Relaxed point defects in PtGe64 (R-3m)

Each is one defect in a periodic cell, named by the atoms that it adds and removes. Nearby atoms may have rearranged, and its site needn't be the most stable one. Unless it was free, the lattice is the bulk crystal's, which may come from another functional.

One interstitial Li atom (Ge128LiPt2, charge +1), loosely relaxed in r2SCAN:
131
Lattice="-8.0598 13.9599 0 -16.1195 0 0 0 9.3066 13.1629" pbc="T T T"
Pt -16.119 0.005 0.002
Ge -13.963 1.236 0.428
Ge -10.075 1.17 0.396
Ge -6.028 1.169 0.397
Ge -2.154 1.189 0.441
Ge -8.066 4.644 0.44
Ge -12.085 4.668 0.393
Ge -4.036 4.664 0.391
Ge -18.123 8.146 0.401
Ge -14.121 8.134 0.396
Ge -6.051 8.142 0.378
Ge -10.068 8.151 0.377
Ge -8.096 11.515 0.438
Ge -16.13 11.631 0.402
Ge -16.131 4.69 0.489
Ge -20.124 11.602 0.49
Ge -12.152 11.595 0.487
Ge -10.085 8.175 2.831
Ge -6.026 8.172 2.831
Ge -12.093 4.645 2.858
Ge -8.061 4.643 2.917
Ge -4.023 4.646 2.854
Ge -16.122 4.655 2.944
Ge -18.117 8.155 2.871
Ge -14.114 8.154 2.865
Ge -20.147 11.637 2.947
Ge -16.116 11.628 2.872
Ge -12.09 11.638 2.941
Ge -8.06 11.615 2.888
Ge -22.132 15.14 2.886
Ge -18.139 15.126 2.859
Ge -14.088 15.128 2.861
Ge -10.102 15.138 2.891
Ge -12.09 6.981 3.633
Ge -8.058 7.022 3.568
Ge -4.028 6.98 3.633
Ge -16.117 13.965 3.646
Ge -8.059 13.968 3.635
Ge -14.097 3.49 3.72
Ge -10.099 3.477 3.696
Ge -6.024 3.48 3.693
Ge -2.033 3.489 3.72
Ge -16.119 6.991 3.721
Ge -18.125 10.468 3.722
Ge -14.114 10.466 3.717
Ge -10.069 10.468 3.719
Ge -6.056 10.465 3.718
Ge -20.143 13.972 3.726
Ge -12.098 13.97 3.727
Ge -8.006 7.182 5.984
Ge -12.132 7.031 6.091
Ge -3.948 7.033 6.088
Ge -16.111 13.938 6.106
Ge -8.053 13.97 6.115
Ge -16.108 6.996 6.189
Ge -18.11 10.477 6.19
Ge -14.121 10.473 6.186
Ge -10.086 10.489 6.179
Ge -6.04 10.475 6.181
Ge -20.15 13.944 6.187
Ge -12.086 13.954 6.186
Ge -18.238 17.363 6.163
Ge -14.004 17.405 6.152
Ge -22.163 17.456 6.181
Ge -10.08 17.451 6.182
Pt -8.074 4.847 6.574
Ge -14.097 5.823 6.969
Ge -10.283 5.793 7.046
Ge -5.85 5.847 7.017
Ge -2.002 5.817 6.967
Ge -16.121 9.304 7.043
Ge -12.095 9.324 6.975
Ge -4.023 9.323 6.972
Ge -8.072 9.38 7.049
Ge -18.124 12.807 6.977
Ge -14.107 12.803 6.974
Ge -10.057 12.812 6.974
Ge -6.063 12.801 6.966
Ge -16.138 16.207 7.012
Ge -8.064 16.28 6.968
Ge -20.211 16.239 7.053
Ge -12.057 16.253 7.054
Li -8.058 6.898 8.527
Ge -12.092 9.306 9.432
Ge -4.023 9.307 9.431
Ge -18.12 12.811 9.437
Ge -14.109 12.807 9.433
Ge -10.067 12.802 9.442
Ge -6.047 12.802 9.433
Ge -8.062 16.276 9.436
Ge -22.16 19.787 9.43
Ge -10.074 19.785 9.429
Ge -16.121 9.31 9.523
Ge -8.063 9.335 9.544
Ge -20.155 16.266 9.509
Ge -16.12 16.26 9.468
Ge -12.089 16.268 9.513
Ge -18.24 19.742 9.526
Ge -14.006 19.749 9.512
Ge -12.092 11.637 10.225
Ge -4.026 11.64 10.221
Ge -8.06 18.613 10.214
Ge -14.084 8.134 10.274
Ge -10.118 8.139 10.323
Ge -6.012 8.141 10.319
Ge -2.042 8.13 10.278
Ge -16.117 11.663 10.271
Ge -8.059 11.67 10.309
Ge -18.132 15.113 10.307
Ge -14.116 15.107 10.306
Ge -10.064 15.112 10.297
Ge -6.067 15.112 10.292
Ge -20.222 18.581 10.339
Ge -16.122 18.597 10.257
Ge -12.03 18.586 10.335
Ge -12.026 11.683 12.678
Ge -4.058 11.673 12.677
Ge -16.081 11.759 12.721
Ge -16.114 18.623 12.733
Ge -8.051 18.584 12.668
Ge -10.215 22.04 12.737
Ge -22.024 22.088 12.723
Ge -8.049 11.634 12.777
Ge -18.13 15.127 12.77
Ge -14.115 15.114 12.77
Ge -10.059 15.126 12.766
Ge -6.06 15.118 12.761
Ge -20.149 18.608 12.788
Ge -12.095 18.604 12.787
Ge -18.146 22.105 12.785
Ge -14.111 22.106 12.783
